Relaxed point defects in BCuSeS (Pna21)

Each is one defect in a periodic cell, named by the atoms that it adds and removes. Nearby atoms may have rearranged, and its site needn't be the most stable one. Unless it was free, the lattice is the bulk crystal's, which may come from another functional.

One interstitial S atom (B16Cu16S17Se16, charge -1, atomic moments summing to 0.8 μB), loosely relaxed in r2SCAN:
65
Lattice="-5.8542 -7.193 5.8594 5.8542 -7.193 5.8594 -5.8542 7.193 5.8594" pbc="T T T"
S 0.652 -2.537 2.33
S -2.302 -1.133 2.403
B -0.42 -1.028 2.913
Se -3.206 -2.944 5.014
Se -0.361 -0.818 5.032
S -3.564 -6.269 5.148
S -0.614 -4.738 5.304
S -3.552 1.07 5.273
S 2.311 -6.064 5.381
B -5.445 0.997 5.745
B -5.43 -6.281 5.768
B -2.495 -4.819 5.801
B -2.494 2.594 5.811
B 0.439 -6.226 5.878
B 3.441 -4.57 5.859
Cu -5.4 4.418 5.93
Cu 0.531 -2.873 5.987
Cu -5.334 -2.776 6.007
Cu -2.577 -0.819 6.117
Se -2.718 -4.815 7.779
Se -5.807 0.799 7.794
Se -5.459 -6.547 7.91
Se 3.585 -4.516 7.938
Se -2.539 2.876 7.899
Se 0.392 -6.458 7.956
S 1.04 -2.723 8.147
S 0.636 -9.741 8.248
S -2.256 -8.303 8.181
S -5.076 -2.496 8.225
S -1.574 -2.419 8.22
S -8.037 -1.243 8.217
S -2.86 -0.267 8.447
B -3.28 -9.799 8.718
B -6.195 -1.026 8.714
B 2.515 -9.857 8.795
B -0.389 -8.199 8.758
Cu -0.498 -4.348 8.779
B -1.046 -0.653 8.787
Cu 2.546 -6.406 8.912
B -3.295 -2.077 8.896
Cu -5.999 -4.433 8.958
Cu -6.235 2.833 8.981
Cu -3.381 -6.621 9.068
Cu -3.989 1.496 9.088
Se -3.191 -10.032 10.826
Se -0.32 -7.967 10.831
Se -9.068 -2.903 10.828
Se -6.148 -0.765 10.842
Se -0.43 -0.763 10.807
Se -3.325 -2.77 10.937
S -0.544 -11.878 11.121
S -6.458 -4.71 11.144
S -0.634 -4.655 11.072
S -3.547 -6.122 11.204
B -5.468 -6.253 11.699
B -2.497 -4.541 11.669
Cu -8.31 -0.893 11.82
Cu -2.479 -8.017 11.876
Cu -5.468 -2.812 11.9
Cu -2.509 -0.774 11.934
Se -5.554 -6.531 13.764
Se -2.585 -4.388 13.792
B -3.101 -10.043 14.566
Cu -3.353 -6.547 14.655
Cu -6.236 -4.476 14.751

One interstitial Se atom (B16Cu16S16Se17, charge -2), relaxed in r2SCAN:
65
Lattice="-5.8542 -7.193 5.8594 5.8542 -7.193 5.8594 -5.8542 7.193 5.8594" pbc="T T T"
S 0.637 -2.556 2.329
S -2.333 -1.123 2.395
B -0.454 -1.055 2.898
Se -3.218 -2.961 4.949
Se -0.37 -0.827 5.018
S -0.647 -4.726 5.324
S -3.542 1.059 5.288
S 2.291 -6.046 5.395
B -2.571 -4.852 5.743
B -5.414 -6.308 5.77
B -5.432 0.994 5.789
B -2.484 2.585 5.826
B 0.416 -6.196 5.906
B 3.439 -4.571 5.871
Cu -5.358 4.45 5.908
Cu 0.53 -2.873 6.005
Cu -5.329 -2.792 6.019
Cu -2.576 -0.851 6.113
Se -3.078 -4.765 7.621
Se -5.793 0.805 7.829
Se -5.463 -6.595 7.922
Se 3.614 -4.524 7.945
Se -2.532 2.89 7.911
Se 0.307 -6.411 7.977
Se -1.569 -2.626 8.137
S 0.602 -9.73 8.241
S -2.27 -8.285 8.185
S 1.13 -2.645 8.153
S -5.095 -2.459 8.242
S -7.985 -1.236 8.212
S -2.832 -0.291 8.468
B -3.293 -9.787 8.721
B -6.176 -0.999 8.744
B -1.025 -0.695 8.735
B 2.482 -9.845 8.766
B -0.402 -8.185 8.77
Cu 2.492 -6.378 8.909
Cu -5.977 -4.44 8.95
B -3.334 -2.066 8.899
Cu -3.329 -6.572 9.049
Cu -0.16 -4.311 9.029
Cu -6.249 2.836 9.005
Cu -3.954 1.482 9.09
Se -3.191 -10.027 10.831
Se -9.027 -2.913 10.829
Se -0.429 -0.759 10.779
Se -0.313 -7.966 10.853
Se -6.131 -0.746 10.865
S -9.432 0.87 10.93
Se -3.326 -2.763 10.951
S -0.546 -11.899 11.132
S -6.454 -4.712 11.138
S -0.601 -4.653 11.147
S -3.537 -6.113 11.182
B -5.47 -6.261 11.676
B -2.497 -4.533 11.677
Cu -8.298 -0.891 11.822
Cu -2.478 -7.999 11.885
Cu -5.47 -2.816 11.9
Cu -2.497 -0.745 11.925
Se -5.566 -6.523 13.736
Se -2.61 -4.382 13.787
B -3.035 -10.025 14.561
Cu -3.366 -6.595 14.593
Cu -6.238 -4.481 14.766

One interstitial Se atom (B16Cu16S16Se17, charge -1, atomic moments summing to 0.8 μB), loosely relaxed in r2SCAN:
65
Lattice="-5.8542 -7.193 5.8594 5.8542 -7.193 5.8594 -5.8542 7.193 5.8594" pbc="T T T"
S 0.656 -2.534 2.33
S -2.301 -1.129 2.407
B -0.417 -1.028 2.915
Se -3.214 -2.959 4.984
Se -0.347 -0.817 5.028
S -3.562 -6.286 5.134
S -0.613 -4.744 5.298
S -3.542 1.055 5.283
S 2.312 -6.056 5.389
B -5.44 0.991 5.749
B -5.421 -6.281 5.77
B -2.496 -4.838 5.78
B -2.488 2.585 5.821
B 0.442 -6.229 5.878
B 3.445 -4.567 5.865
Cu -5.395 4.418 5.927
Cu 0.54 -2.88 6.002
Cu -5.322 -2.769 6.015
Cu -2.574 -0.839 6.128
Se -2.718 -4.848 7.755
Se -5.83 0.798 7.788
Se -5.457 -6.553 7.906
Se 3.599 -4.516 7.941
Se -2.536 2.871 7.907
Se 0.397 -6.479 7.951
Se -1.59 -2.435 8.066
S 0.634 -9.748 8.243
S -2.253 -8.307 8.178
S 1.053 -2.748 8.169
S -5.098 -2.482 8.236
S -8.049 -1.244 8.216
S -2.889 -0.234 8.506
B -3.276 -9.802 8.72
B -6.217 -1.02 8.718
B 2.513 -9.862 8.778
B -0.386 -8.21 8.753
Cu -0.447 -4.415 8.817
B -1.056 -0.564 8.804
Cu 2.547 -6.397 8.917
B -3.362 -2.041 8.928
Cu -5.993 -4.438 8.96
Cu -6.24 2.84 8.975
Cu -3.385 -6.638 9.074
Cu -4.031 1.534 9.104
Se -3.193 -10.029 10.832
Se -0.317 -7.97 10.829
Se -9.058 -2.912 10.837
Se -6.147 -0.766 10.841
Se -0.422 -0.756 10.797
Se -3.317 -2.754 10.942
S -0.539 -11.874 11.135
S -6.456 -4.706 11.142
S -0.63 -4.657 11.074
S -3.546 -6.12 11.199
B -5.469 -6.245 11.694
B -2.495 -4.542 11.661
Cu -8.307 -0.899 11.82
Cu -2.479 -8.016 11.873
Cu -5.465 -2.81 11.895
Cu -2.495 -0.756 11.942
Se -5.558 -6.503 13.762
Se -2.582 -4.389 13.782
B -3.085 -10.05 14.576
Cu -3.357 -6.549 14.646
Cu -6.235 -4.46 14.773

One interstitial Cu atom (B16Cu17S16Se16, charge +1), loosely relaxed in r2SCAN:
65
Lattice="-5.8542 -7.193 5.8594 5.8542 -7.193 5.8594 -5.8542 7.193 5.8594" pbc="T T T"
S 0.613 -2.534 2.381
S -2.324 -1.074 2.373
B -0.425 -0.99 2.871
Se -3.298 -2.895 4.964
Se -0.379 -0.684 4.972
S -0.652 -4.777 5.219
S -3.573 -6.191 5.282
S 2.308 -6.152 5.299
S -3.532 1.028 5.313
B -2.548 -4.658 5.743
B 0.417 -6.262 5.824
B -5.439 -6.238 5.839
B 3.354 -4.628 5.834
B -5.425 0.966 5.825
B -2.507 2.587 5.826
Cu -5.423 -2.776 6.019
Cu -5.431 4.414 6.017
Cu -2.478 -0.947 6.052
Cu 1.026 -2.079 6.151
Cu -0.988 -3.16 6.718
Se -5.514 -6.448 7.931
Se 0.331 -6.448 7.922
Se 3.251 -4.372 7.93
Se -5.518 0.745 7.924
Se -2.585 2.825 7.915
Se -2.687 -4.391 7.959
S 0.603 -9.723 8.23
S -2.311 -8.276 8.208
S -5.263 -2.528 8.24
S -8.162 -1.081 8.241
S 0.627 -2.473 8.302
S -2.338 -1.085 8.27
B -3.34 -9.822 8.709
B 2.497 -9.814 8.725
B -0.425 -8.182 8.757
B -3.401 -2.624 8.81
B -6.281 -0.981 8.764
B -0.444 -0.931 8.825
Cu -6.304 -4.432 8.938
Cu -0.474 -4.442 8.934
Cu -3.379 0.831 8.942
Cu -6.292 2.777 8.891
Cu -3.379 -6.456 8.985
Cu 2.48 -6.38 8.955
Se -3.13 -10.082 10.784
Se -0.34 -7.953 10.858
Se -9.135 -2.876 10.87
Se -3.287 -2.857 10.882
Se -6.194 -0.792 10.859
Se -0.37 -0.761 10.893
S -0.607 -11.89 11.183
S -3.552 -6.127 11.181
S -0.611 -4.673 11.16
S -6.475 -4.644 11.161
B -5.455 -6.167 11.689
B -2.506 -4.589 11.686
Cu -2.499 -8.02 11.873
Cu -5.427 -2.781 11.884
Cu -8.344 -0.859 11.854
Cu -2.515 -0.843 11.878
Se -5.545 -6.412 13.805
Se -2.595 -4.36 13.775
B -3.296 -9.83 14.651
Cu -3.381 -6.381 14.775
Cu -6.298 -4.407 14.829

One interstitial B atom (B17Cu16S16Se16, charge +3), loosely relaxed in r2SCAN:
65
Lattice="-5.8542 -7.193 5.8594 5.8542 -7.193 5.8594 -5.8542 7.193 5.8594" pbc="T T T"
S 0.646 -2.454 2.348
S -2.302 -1.091 2.337
B -0.412 -0.922 2.865
Se -3.291 -2.846 4.939
Se -0.396 -0.677 4.94
S -3.612 -6.194 5.23
S 2.339 -6.128 5.288
S -3.534 1.081 5.346
S -0.643 -4.701 5.485
B -2.724 -4.63 5.672
B -5.493 -6.22 5.781
B 3.382 -4.577 5.77
Cu 0.412 -2.674 5.825
B 0.507 -6.271 5.881
B -5.413 0.988 5.862
B -2.492 2.62 5.878
Cu -5.417 -2.766 6.02
Cu -2.53 -0.848 6.001
Cu -5.431 4.45 5.987
B -0.772 -3.719 7.218
Se -2.641 -4.25 7.808
Se -5.528 -6.338 7.905
Se 3.092 -4.462 7.854
Se -2.554 2.879 7.947
Se 0.406 -6.523 7.966
Se -5.562 0.871 7.959
S 0.311 -2.539 8.144
S 0.607 -9.744 8.225
S -2.292 -8.237 8.229
S -5.249 -2.467 8.236
S -8.03 -1.164 8.248
S -2.494 -0.965 8.228
B -3.324 -9.77 8.745
B 2.495 -9.832 8.714
B -0.666 -0.939 8.709
B -0.419 -8.218 8.792
B -3.421 -2.523 8.806
B -6.205 -0.873 8.77
Cu -3.36 -6.371 8.935
Cu -6.515 -4.274 8.899
Cu -3.447 0.952 8.942
Cu 2.53 -6.472 9.03
Cu -0.377 -4.605 9.001
B -8.314 -2.863 8.951
Cu -6.259 2.93 9.061
Se -9.048 -2.868 10.824
Se -0.386 -0.774 10.81
Se -3.258 -10.008 10.855
Se -0.334 -7.944 10.894
Se -3.283 -2.842 10.872
Se -6.183 -0.717 10.874
S -0.608 -11.845 11.128
S -3.528 -6.121 11.163
S -6.465 -4.652 11.162
S -0.595 -4.666 11.187
B -5.433 -6.193 11.668
B -2.5 -4.577 11.695
Cu -2.484 -8.01 11.904
Cu -5.429 -2.765 11.872
Cu -8.338 -0.834 11.87
Cu -2.495 -0.831 11.861
Se -5.533 -6.5 13.757
Se -2.563 -4.387 13.812
Cu -3.374 -6.481 14.725
Cu -6.254 -4.466 14.777

One interstitial B atom (B17Cu16S16Se16, charge +2, atomic moments summing to 0.6 μB), relaxed in r2SCAN:
65
Lattice="-5.8542 -7.193 5.8594 5.8542 -7.193 5.8594 -5.8542 7.193 5.8594" pbc="T T T"
S 0.636 -2.457 2.344
S -2.303 -1.097 2.336
B -0.413 -0.919 2.864
Se -3.292 -2.847 4.949
Se -0.4 -0.659 4.939
S -3.598 -6.176 5.24
S 2.327 -6.136 5.296
S -3.538 1.081 5.346
S -0.631 -4.669 5.506
B -2.686 -4.615 5.72
B -5.484 -6.212 5.785
B 3.369 -4.585 5.77
B 0.481 -6.277 5.887
Cu 0.422 -2.611 5.867
B -5.421 0.991 5.858
B -2.493 2.622 5.88
Cu -5.423 -2.762 6.01
Cu -2.53 -0.85 5.996
Cu -5.441 4.466 5.976
B -0.742 -3.698 7.235
Se -2.62 -4.278 7.837
Se -5.532 -6.337 7.907
Se 3.079 -4.469 7.857
Se 0.409 -6.571 7.954
Se -5.569 0.865 7.956
Se -2.565 2.865 7.95
S 0.609 -9.771 8.223
S -2.3 -8.252 8.23
S -5.244 -2.471 8.224
S 0.334 -2.494 8.172
S -8.038 -1.168 8.24
S -2.483 -0.971 8.22
B -3.334 -9.781 8.744
B 2.499 -9.844 8.722
B -0.637 -0.926 8.664
B -0.416 -8.244 8.769
B -3.406 -2.544 8.78
B -6.207 -0.884 8.76
Cu -3.35 -6.365 8.933
Cu -6.522 -4.27 8.893
B -8.338 -2.863 8.946
Cu 2.526 -6.479 9.032
Cu -0.365 -4.652 9.004
Cu -3.45 0.933 8.951
Cu -6.269 2.927 9.08
Se -3.271 -10.022 10.847
Se -9.053 -2.874 10.825
Se -0.376 -0.751 10.796
Se -0.337 -7.945 10.879
Se -3.278 -2.846 10.863
Se -6.192 -0.727 10.864
S -0.616 -11.842 11.137
S -3.529 -6.121 11.162
S -0.596 -4.66 11.18
S -6.471 -4.64 11.154
B -5.432 -6.173 11.667
B -2.495 -4.579 11.693
Cu -2.486 -8.022 11.891
Cu -5.424 -2.764 11.868
Cu -8.35 -0.835 11.868
Cu -2.485 -0.834 11.857
Se -5.539 -6.445 13.752
Se -2.561 -4.39 13.809
Cu -3.378 -6.479 14.732
Cu -6.266 -4.451 14.791

S in place of one Cu atom (B16Cu15S17Se16, charge +1), loosely relaxed in r2SCAN:
64
Lattice="-5.8542 -7.193 5.8594 5.8542 -7.193 5.8594 -5.8542 7.193 5.8594" pbc="T T T"
S 0.62 -2.53 2.357
S -2.317 -1.072 2.37
B -0.428 -0.999 2.885
Se -3.356 -2.809 4.995
Se -0.344 -0.751 4.979
S -3.566 -6.11 5.288
S 2.239 -6.132 5.279
S -0.655 -4.619 5.3
S -3.524 1.089 5.28
B -5.447 -6.313 5.792
B 0.364 -6.171 5.839
B 3.284 -4.62 5.774
B -2.55 -4.534 5.822
B -5.443 1.017 5.768
B -2.485 2.629 5.764
Cu 0.458 -2.754 5.97
Cu -2.503 -0.845 5.991
Cu -5.372 4.395 6.003
S -5.623 -3.394 6.679
Se -5.506 -6.485 7.896
Se 0.331 -6.401 7.926
Se 3.233 -4.371 7.886
Se -2.596 -4.33 7.939
Se -5.511 0.821 7.903
Se -2.571 2.854 7.882
S 0.6 -9.687 8.213
S -2.318 -8.247 8.226
S 0.635 -2.504 8.19
S -8.157 -1.049 8.19
S -2.272 -1.047 8.229
S -5.159 -2.351 8.489
B -3.339 -9.799 8.732
B 2.492 -9.807 8.747
Cu -6.255 -4.357 8.743
B -0.39 -0.961 8.727
B -0.429 -8.124 8.769
B -3.229 -2.586 8.836
B -6.315 -0.828 8.804
Cu -3.363 -6.354 8.931
Cu 2.485 -6.372 8.923
Cu -0.431 -4.378 8.916
Cu -3.364 0.835 8.912
Cu -6.287 2.799 8.948
Se -3.236 -10.033 10.833
Se -0.246 -7.928 10.835
Se -9.092 -2.826 10.819
Se -0.341 -0.839 10.843
Se -3.243 -2.836 10.904
Se -6.247 -0.7 10.891
S -0.715 -12.082 11.025
S -3.501 -6.124 11.147
S -6.442 -4.657 11.065
S -0.603 -4.633 11.139
B -5.395 -6.207 11.633
B -2.477 -4.571 11.69
Cu -2.393 -8.011 11.817
Cu -5.431 -2.758 11.86
Cu -8.392 -0.801 11.879
Cu -2.51 -0.794 11.874
Se -5.502 -6.411 13.75
Se -2.577 -4.345 13.795
B -3.337 -9.784 14.583
Cu -6.281 -4.386 14.748
Cu -3.364 -6.363 14.786

S in place of one B atom (B15Cu16S17Se16, charge +1), loosely relaxed in r2SCAN:
64
Lattice="-5.8542 -7.193 5.8594 5.8542 -7.193 5.8594 -5.8542 7.193 5.8594" pbc="T T T"
S 0.588 -2.514 2.363
S -2.331 -1.072 2.387
B -0.461 -1.009 2.948
Se -3.275 -2.931 4.976
Se -0.41 -0.738 5.053
S -3.033 -6.255 5.2
S 2.324 -6.066 5.295
S -0.486 -4.609 5.299
S -3.554 1.076 5.289
S -5.386 -5.984 5.705
B 0.463 -6.191 5.803
B -2.337 -4.622 5.775
B 3.194 -4.443 5.826
B -5.435 0.993 5.817
B -2.533 2.613 5.828
Cu -5.398 -2.691 6.014
Cu -2.576 -0.87 5.973
Cu -5.438 4.413 6.001
Cu 0.404 -2.697 6.054
Se 0.341 -6.449 7.907
Se -2.591 -4.392 7.894
Se 3.231 -4.336 7.921
Se -5.514 0.746 7.91
Se -2.641 2.841 7.918
S 0.619 -9.73 8.24
S -2.291 -8.285 8.226
Se -5.494 -6.452 8.171
S -5.24 -2.554 8.22
S 0.599 -2.552 8.24
S -8.149 -1.107 8.215
S -2.343 -1.088 8.189
B -3.346 -2.646 8.726
B -6.259 -0.995 8.729
B -0.472 -1.044 8.735
B -3.377 -9.794 8.75
B 2.505 -9.823 8.755
B -0.404 -8.182 8.752
Cu 2.481 -6.361 8.931
Cu -0.459 -4.45 8.929
Cu -3.361 0.81 8.94
Cu -6.273 2.764 8.932
Cu -3.303 -6.405 8.986
Cu -6.331 -4.412 8.971
Se -3.375 -9.909 10.84
Se -0.33 -7.921 10.84
Se -3.291 -2.879 10.833
Se -0.504 -0.931 10.787
Se -6.043 -0.767 10.808
Se -9.133 -2.838 10.859
S -0.87 -11.518 11.07
S -0.614 -4.667 11.148
S -3.546 -6.124 11.191
S -6.49 -4.664 11.194
B -5.447 -6.204 11.721
B -2.499 -4.576 11.683
Cu -2.463 -7.998 11.868
Cu -5.418 -2.8 11.899
Cu -8.131 -0.971 11.881
Cu -2.569 -0.838 11.886
Se -5.491 -6.457 13.838
Se -2.567 -4.34 13.768
B -3.358 -9.812 14.627
Cu -3.276 -6.383 14.739
Cu -6.348 -4.432 14.742

S in place of one B atom (B15Cu16S17Se16, charge +2, atomic moments summing to 0.8 μB), loosely relaxed in r2SCAN:
64
Lattice="-5.8542 -7.193 5.8594 5.8542 -7.193 5.8594 -5.8542 7.193 5.8594" pbc="T T T"
S 0.588 -2.526 2.37
S -2.333 -1.071 2.404
B -0.46 -1.022 2.938
Se -3.28 -2.932 4.984
Se -0.386 -0.731 5.045
S -3.026 -6.248 5.193
S 2.299 -6.087 5.289
S -0.485 -4.611 5.297
S -3.547 1.067 5.294
S -5.389 -5.968 5.715
B 0.445 -6.202 5.812
B -2.339 -4.607 5.787
B 3.158 -4.478 5.844
B -5.431 0.983 5.816
B -2.529 2.609 5.828
Cu -5.414 -2.74 6.006
Cu -2.55 -0.876 5.973
Cu -5.43 4.431 5.998
Cu 0.406 -2.698 6.053
Se 0.337 -6.447 7.911
Se -2.582 -4.383 7.896
Se 3.221 -4.346 7.928
Se -5.518 0.741 7.907
Se -2.639 2.836 7.915
S 0.62 -9.729 8.233
S -2.293 -8.29 8.227
Se -5.482 -6.462 8.16
S -5.237 -2.559 8.218
S -8.154 -1.11 8.205
S -2.339 -1.076 8.194
S 0.594 -2.54 8.252
B -3.377 -9.802 8.743
B -3.341 -2.638 8.721
B -6.262 -1 8.718
B -0.466 -1.02 8.734
B 2.502 -9.825 8.759
B -0.403 -8.183 8.753
Cu 2.476 -6.363 8.937
Cu -0.453 -4.446 8.936
Cu -3.373 0.813 8.933
Cu -6.276 2.756 8.933
Cu -3.295 -6.398 8.983
Cu -6.324 -4.433 8.957
Se -3.358 -9.93 10.843
Se -0.329 -7.937 10.843
Se -3.26 -2.848 10.834
Se -0.498 -0.87 10.818
Se -6.083 -0.768 10.805
Se -9.132 -2.845 10.854
S -0.9 -11.561 11.064
S -3.541 -6.112 11.186
S -6.479 -4.655 11.187
S -0.608 -4.664 11.153
B -5.438 -6.192 11.713
B -2.49 -4.564 11.687
Cu -2.469 -7.994 11.858
Cu -5.403 -2.777 11.876
Cu -8.155 -0.964 11.871
Cu -2.565 -0.818 11.91
Se -5.487 -6.447 13.834
Se -2.565 -4.335 13.77
B -3.36 -9.812 14.624
Cu -3.28 -6.387 14.739
Cu -6.347 -4.428 14.744

Se in place of one Cu atom (B16Cu15S16Se17, charge +1), loosely relaxed in r2SCAN:
64
Lattice="-5.8542 -7.193 5.8594 5.8542 -7.193 5.8594 -5.8542 7.193 5.8594" pbc="T T T"
S 0.623 -2.533 2.364
S -2.321 -1.067 2.376
B -0.424 -1.002 2.882
Se -3.336 -2.802 5.004
Se -0.34 -0.751 4.973
S -3.574 -6.109 5.286
S 2.225 -6.138 5.278
S -0.657 -4.616 5.302
S -3.521 1.096 5.284
B -5.454 -6.347 5.785
B 0.358 -6.167 5.845
B -2.539 -4.55 5.84
B 3.263 -4.626 5.761
B -5.438 1.033 5.767
B -2.481 2.632 5.773
Cu 0.463 -2.75 5.966
Cu -2.492 -0.827 5.998
Cu -5.362 4.386 6.015
Se -5.573 -3.403 6.526
Se -5.519 -6.481 7.887
Se 0.336 -6.391 7.924
Se 3.268 -4.36 7.876
Se -5.506 0.824 7.905
Se -2.575 2.855 7.881
Se -2.591 -4.33 7.953
S 0.593 -9.674 8.214
S -2.324 -8.239 8.23
S 0.646 -2.512 8.184
S -8.15 -1.043 8.197
S -2.275 -1.05 8.233
S -5.173 -2.358 8.535
B -3.335 -9.799 8.735
B 2.477 -9.794 8.733
B -0.388 -0.977 8.728
B -0.434 -8.106 8.765
Cu -6.253 -4.378 8.799
B -3.241 -2.581 8.847
B -6.308 -0.825 8.82
Cu 2.493 -6.362 8.925
Cu -3.381 -6.346 8.933
Cu -0.425 -4.374 8.927
Cu -3.361 0.835 8.916
Cu -6.298 2.802 8.951
Se -3.226 -10.029 10.831
Se -0.264 -7.896 10.828
Se -9.088 -2.825 10.82
Se -0.344 -0.873 10.841
Se -3.246 -2.834 10.916
Se -6.262 -0.689 10.908
S -0.753 -12.157 10.952
S -3.502 -6.12 11.149
S -6.438 -4.662 11.093
S -0.604 -4.623 11.147
B -5.396 -6.213 11.644
B -2.477 -4.567 11.696
Cu -2.396 -8.004 11.827
Cu -5.435 -2.745 11.856
Cu -8.409 -0.8 11.886
Cu -2.513 -0.793 11.874
Se -5.492 -6.433 13.748
Se -2.587 -4.337 13.8
B -3.327 -9.784 14.583
Cu -6.268 -4.388 14.691
Cu -3.36 -6.361 14.792

Se in place of one B atom (B15Cu16S16Se17, charge +1), loosely relaxed in r2SCAN:
64
Lattice="-5.8542 -7.193 5.8594 5.8542 -7.193 5.8594 -5.8542 7.193 5.8594" pbc="T T T"
S 0.585 -2.509 2.355
S -2.343 -1.076 2.4
B -0.465 -1.01 2.936
Se -3.285 -2.964 4.984
Se -0.434 -0.727 5.049
S -2.909 -6.305 5.212
S 2.326 -6.027 5.296
S -0.461 -4.585 5.298
S -3.561 1.073 5.29
Se -5.241 -6.041 5.595
B 0.474 -6.173 5.799
B -2.295 -4.628 5.783
B 3.184 -4.398 5.822
B -5.441 0.993 5.813
B -2.543 2.608 5.828
Cu -5.406 -2.683 6.026
Cu -2.604 -0.891 5.974
Cu -5.445 4.401 5.997
Cu 0.398 -2.664 6.062
Se 0.343 -6.444 7.904
Se -2.588 -4.399 7.898
Se 3.214 -4.328 7.921
Se -5.515 0.744 7.903
Se -2.659 2.843 7.913
S 0.617 -9.729 8.244
S -2.287 -8.284 8.225
Se -5.509 -6.452 8.153
S -5.242 -2.561 8.223
S 0.597 -2.549 8.239
S -8.147 -1.103 8.227
S -2.354 -1.095 8.19
B -3.351 -2.652 8.729
B -6.252 -0.995 8.728
B -0.482 -1.05 8.738
B -3.382 -9.786 8.754
B 2.498 -9.83 8.765
B -0.404 -8.176 8.757
Cu 2.474 -6.355 8.931
Cu -0.453 -4.445 8.934
Cu -3.364 0.812 8.944
Cu -6.27 2.765 8.927
Cu -3.321 -6.414 8.98
Cu -6.348 -4.416 8.966
Se -3.398 -9.865 10.839
Se -0.335 -7.919 10.842
Se -3.292 -2.876 10.842
Se -0.548 -0.955 10.798
Se -5.968 -0.769 10.792
Se -9.141 -2.84 10.861
S -0.907 -11.47 11.068
S -0.621 -4.673 11.146
S -3.554 -6.124 11.192
S -6.495 -4.67 11.19
B -5.451 -6.208 11.716
B -2.503 -4.579 11.686
Cu -2.461 -7.977 11.887
Cu -5.438 -2.816 11.912
Cu -8.033 -1.061 11.887
Cu -2.617 -0.814 11.911
Se -5.51 -6.453 13.848
Se -2.57 -4.342 13.77
B -3.36 -9.808 14.633
Cu -3.288 -6.38 14.743
Cu -6.372 -4.417 14.741

Cu in place of one S atom (B16Cu17S15Se16, charge +1), loosely relaxed in r2SCAN:
64
Lattice="-5.8542 -7.193 5.8594 5.8542 -7.193 5.8594 -5.8542 7.193 5.8594" pbc="T T T"
S 0.624 -2.529 2.364
S -2.303 -1.06 2.37
B -0.408 -0.995 2.896
Se -3.249 -2.839 5.014
Se -0.337 -0.751 4.991
S -3.531 -6.126 5.291
S 2.317 -6.126 5.295
S -0.6 -4.674 5.294
S -3.531 1.076 5.304
B -5.416 -6.231 5.82
B 0.429 -6.219 5.809
B -2.486 -4.585 5.819
B 3.333 -4.575 5.805
B -5.426 0.991 5.837
B -2.508 2.631 5.83
Cu -5.448 -2.817 5.862
Cu 0.441 -2.766 6.005
Cu -2.485 -0.819 6.019
Cu -5.425 4.425 6.008
Se -5.469 -6.467 7.914
Se 0.362 -6.456 7.922
Se -2.559 -4.382 7.918
Se 3.244 -4.298 7.893
Se -5.499 0.737 7.925
Se -2.572 2.845 7.929
S 0.628 -9.714 8.232
S -2.295 -8.268 8.227
S 0.606 -2.508 8.226
S -2.295 -1.079 8.235
Cu -5.259 -2.601 8.315
B -3.337 -9.811 8.75
B 2.531 -9.799 8.76
B -0.413 -8.178 8.765
B -3.207 -2.654 8.766
B -0.422 -0.961 8.75
B -6.412 -0.902 8.751
Cu -3.334 -6.377 8.938
Cu 2.519 -6.335 8.936
Cu -0.395 -4.449 8.93
Cu -3.352 0.814 8.936
Cu -6.26 2.776 8.934
Cu -6.504 -4.7 8.979
Se -3.263 -10.03 10.843
Se -3.262 -2.838 10.822
Se -6.207 -0.756 10.823
Se -0.342 -0.756 10.848
Se -0.344 -7.937 10.878
Se -9.133 -2.833 10.854
S -0.615 -11.884 11.183
S -3.538 -6.116 11.155
S -6.462 -4.656 11.161
S -0.614 -4.661 11.154
B -5.425 -6.211 11.679
B -2.511 -4.573 11.675
Cu -2.507 -8.008 11.868
Cu -5.41 -2.754 11.86
Cu -8.342 -0.828 11.869
Cu -2.492 -0.83 11.865
Se -5.544 -6.408 13.771
Se -2.562 -4.327 13.78
S -2.384 -8.188 14.088
B -3.384 -9.765 14.619
Cu -3.435 -6.279 14.791
Cu -6.274 -4.386 14.837

Cu in place of one S atom (B16Cu17S15Se16, charge -1), loosely relaxed in r2SCAN:
64
Lattice="-5.8542 -7.193 5.8594 5.8542 -7.193 5.8594 -5.8542 7.193 5.8594" pbc="T T T"
S 0.622 -2.507 2.348
S -2.309 -1.08 2.376
B -0.413 -0.963 2.89
Se -0.335 -0.752 4.979
Se -3.345 -2.865 5.058
S -3.531 -6.139 5.31
S 2.3 -6.149 5.287
S -0.604 -4.675 5.284
S -3.516 1.049 5.295
B -5.417 -6.227 5.841
B 0.396 -6.241 5.805
B -2.495 -4.586 5.84
B 3.331 -4.609 5.811
B -5.424 0.955 5.83
B -2.486 2.612 5.774
Cu 0.434 -2.774 5.995
Cu -2.479 -0.868 6.029
Cu -5.418 4.425 5.994
Cu -5.599 -2.909 6.444
Se 0.365 -6.493 7.931
Se -5.52 -6.394 7.93
Se -2.486 -4.423 7.913
Se 3.254 -4.336 7.901
Se -5.56 0.714 7.899
Se -2.607 2.812 7.898
S 0.621 -9.74 8.222
S -2.297 -8.281 8.233
S 0.589 -2.543 8.222
S -2.207 -1.122 8.244
Cu -5.043 -2.079 8.556
B -6.621 -0.984 8.579
B -3.338 -9.824 8.731
B -3.197 -2.685 8.719
B -0.375 -0.951 8.714
B 2.51 -9.82 8.797
B -0.408 -8.204 8.782
Cu -6.231 -4.171 8.763
Cu -3.357 -6.376 8.923
Cu 2.502 -6.36 8.933
Cu -3.38 0.723 8.919
Cu -6.237 2.782 8.926
Cu -0.379 -4.472 8.964
Se -3.273 -10.062 10.828
Se -3.225 -2.898 10.838
Se -9.129 -2.844 10.826
Se -6.197 -0.762 10.782
Se -0.329 -0.747 10.843
Se -0.281 -8.015 10.897
S -3.516 -6.121 11.148
S -6.455 -4.644 11.056
S -0.614 -11.869 11.178
S -0.59 -4.691 11.169
B -5.418 -6.185 11.626
B -2.471 -4.58 11.704
Cu -2.485 -8.037 11.809
Cu -5.395 -2.767 11.843
Cu -2.5 -0.863 11.857
Cu -8.312 -0.849 11.867
Se -5.562 -6.381 13.728
Se -2.546 -4.34 13.82
S -2.569 -8.162 14.054
B -3.416 -9.8 14.569
Cu -3.478 -6.236 14.824
Cu -6.309 -4.395 14.833
